Relaxed structures: P-3m1 MgI2(0001) on P-6m2 GaSe(0001)

3 cells of MgI2(0001) on 4 of GaSe(0001), with [01-10] along [11-20]; the film is strained by +4.5% and +4.5% in the plane and −2.5% along its normal. The learned potential PET-MAD placed the film on the substrate, for up to three pairs of terminations. DFT then relaxed up to 6 Å on each side of the interface, with the rest of the substrate held and the rest of the film rigid, and the same atoms of each slab alone.

The interface (32 Ga, 18 I, 9 Mg and 32 Se atoms), relaxed in r2SCAN+rVV10:
91
Lattice="7.5196 0 0 -3.7598 6.5122 0 0 0 64" pbc="T T F"
Se 1.879 1.089 7.457
Se 5.638 1.089 7.457
Se -0.001 4.345 7.457
Se 3.759 4.345 7.457
Ga 3.757 0.003 8.619
Ga 7.517 0.003 8.619
Ga 1.877 3.259 8.619
Ga 5.637 3.259 8.619
Ga 0.001 0 11.06
Ga 3.761 0 11.06
Ga -1.879 3.256 11.06
Ga 1.881 3.256 11.06
Se 1.88 1.085 12.221
Se 5.64 1.085 12.221
Se 0 4.341 12.221
Se 3.76 4.341 12.221
Se 0 0 15.488
Se 3.76 0 15.488
Se -1.88 3.256 15.488
Se 1.88 3.256 15.488
Ga 0 2.171 16.645
Ga 3.76 2.171 16.645
Ga -1.88 5.427 16.645
Ga 1.88 5.427 16.645
Ga 0 2.171 19.076
Ga 3.76 2.171 19.076
Ga -1.88 5.427 19.076
Ga 1.88 5.427 19.076
Se 0 0 20.234
Se 3.76 0 20.234
Se -1.88 3.256 20.234
Se 1.88 3.256 20.234
Se 1.88 1.085 23.5
Se 5.64 1.085 23.5
Se 0 4.341 23.5
Se 3.76 4.341 23.5
Ga 0 0 24.659
Ga 3.76 0 24.659
Ga -1.88 3.256 24.659
Ga 1.88 3.256 24.659
Ga 0 0 27.091
Ga 3.76 0 27.091
Ga -1.88 3.256 27.091
Ga 1.88 3.256 27.091
Se 1.88 1.085 28.249
Se 5.64 1.085 28.249
Se 0 4.341 28.249
Se 3.76 4.341 28.249
Se 0 0 31.516
Se 3.76 0 31.516
Se -1.88 3.256 31.516
Se 1.88 3.256 31.516
Ga -0.004 2.17 32.675
Ga 3.761 2.172 32.676
Ga -1.878 5.426 32.677
Ga 1.88 5.428 32.672
Ga -0.012 2.161 35.119
Ga 3.763 2.174 35.119
Ga -1.869 5.419 35.121
Ga 1.883 5.424 35.113
Se 3.77 0.007 36.278
Se 1.865 3.25 36.266
Se 5.638 3.253 36.296
Se 3.768 6.497 36.275
I 6.695 1.055 39.946
I -0.825 5.373 39.946
I 2.963 3.21 39.956
Mg 4.202 1.046 41.552
Mg 0.431 3.213 41.555
Mg 4.2 5.381 41.55
I 1.689 1.039 43.132
I 1.69 5.381 43.132
I 5.453 3.212 43.151
I 6.695 1.037 46.635
I 2.935 3.208 46.635
I -0.825 5.379 46.635
Mg 4.189 1.038 48.239
Mg 0.429 3.209 48.239
Mg 4.189 5.38 48.239
I 1.682 1.037 49.843
I 5.442 3.207 49.843
I 1.682 5.378 49.843
I 6.691 1.03 53.346
I 2.931 3.2 53.346
I -0.829 5.371 53.346
Mg 4.185 1.029 54.947
Mg 0.425 3.2 54.947
Mg 4.185 5.371 54.947
I 1.679 1.029 56.543
I 5.439 3.2 56.543
I 1.679 5.371 56.543

The strained slab of P-3m1 MgI2(0001) alone (18 I and 9 Mg atoms), relaxed in r2SCAN+rVV10:
27
Lattice="7.5196 0 0 -3.7598 6.5122 0 0 0 30.24" pbc="T T F"
I 6.694 1.038 6.817
I 2.934 3.21 6.817
I -0.826 5.379 6.818
Mg 4.189 1.039 8.411
Mg 0.429 3.209 8.411
Mg 4.189 5.381 8.411
I 1.682 1.037 10.012
I 5.441 3.208 10.012
I 1.681 5.378 10.011
I 6.695 1.037 13.515
I 2.935 3.208 13.515
I -0.825 5.379 13.515
Mg 4.189 1.038 15.119
Mg 0.429 3.209 15.119
Mg 4.189 5.38 15.119
I 1.682 1.037 16.723
I 5.442 3.207 16.723
I 1.682 5.378 16.723
I 6.691 1.03 20.226
I 2.931 3.2 20.226
I -0.829 5.371 20.226
Mg 4.185 1.029 21.827
Mg 0.425 3.2 21.827
Mg 4.185 5.371 21.827
I 1.679 1.029 23.423
I 5.439 3.2 23.423
I 1.679 5.371 23.423

The interface (32 Ga, 18 I, 9 Mg and 32 Se atoms), relaxed in r2SCAN+rVV10:
91
Lattice="7.5196 0 0 -3.7598 6.5122 0 0 0 64" pbc="T T F"
Se -0.001 0.003 7.457
Se 3.759 0.003 7.457
Se -1.881 3.259 7.457
Se 1.879 3.259 7.457
Ga -0.002 2.173 8.618
Ga 3.758 2.173 8.618
Ga -1.882 5.429 8.618
Ga 1.878 5.429 8.618
Ga 0.001 2.171 11.059
Ga 3.761 2.171 11.059
Ga -1.879 5.427 11.059
Ga 1.881 5.427 11.059
Se 0 0 12.22
Se 3.76 0 12.22
Se -1.88 3.256 12.22
Se 1.88 3.256 12.22
Se 1.88 1.085 15.487
Se 5.64 1.085 15.487
Se 0 4.341 15.487
Se 3.76 4.341 15.487
Ga 0 0 16.645
Ga 3.76 0 16.645
Ga -1.88 3.256 16.645
Ga 1.88 3.256 16.645
Ga 0 0 19.077
Ga 3.76 0 19.077
Ga -1.88 3.256 19.077
Ga 1.88 3.256 19.077
Se 1.88 1.085 20.235
Se 5.64 1.085 20.235
Se 0 4.341 20.235
Se 3.76 4.341 20.235
Se 0 0 23.502
Se 3.76 0 23.502
Se -1.88 3.256 23.502
Se 1.88 3.256 23.502
Ga 0 2.171 24.659
Ga 3.76 2.171 24.659
Ga -1.88 5.427 24.659
Ga 1.88 5.427 24.659
Ga 0 2.171 27.091
Ga 3.76 2.171 27.091
Ga -1.88 5.427 27.091
Ga 1.88 5.427 27.091
Se 0 0 28.248
Se 3.76 0 28.248
Se -1.88 3.256 28.248
Se 1.88 3.256 28.248
Se 1.88 1.085 31.515
Se 5.64 1.085 31.515
Se 0 4.341 31.515
Se 3.76 4.341 31.515
Ga 1.882 3.259 32.678
Ga 5.635 3.254 32.674
Ga 0.002 6.511 32.673
Ga 3.76 6.509 32.678
Ga 5.629 3.243 35.115
Ga 1.886 3.262 35.118
Ga -3.747 6.503 35.121
Ga 0.006 6.51 35.111
Se 1.896 1.094 36.275
Se 5.65 1.069 36.278
Se -0.014 4.338 36.263
Se 3.763 4.338 36.295
I 1.04 0.085 39.947
I 4.803 2.278 39.945
I 1.073 4.444 39.955
Mg 6.069 0.097 41.554
Mg 2.307 2.273 41.551
Mg -1.459 4.439 41.556
I 3.557 0.101 43.134
I -0.203 2.267 43.138
I 3.561 4.434 43.15
I 1.042 0.1 46.636
I 4.802 2.271 46.636
I 1.042 4.442 46.636
Mg 6.056 0.101 48.239
Mg 2.296 2.272 48.239
Mg -1.464 4.442 48.239
I 3.549 0.1 49.843
I -0.211 2.27 49.843
I 3.549 4.441 49.843
I 1.038 0.093 53.346
I 4.798 2.263 53.346
I 1.038 4.434 53.346
Mg 6.052 0.092 54.947
Mg 2.292 2.263 54.947
Mg -1.468 4.434 54.947
I 3.546 0.092 56.543
I -0.214 2.263 56.543
I 3.546 4.434 56.543
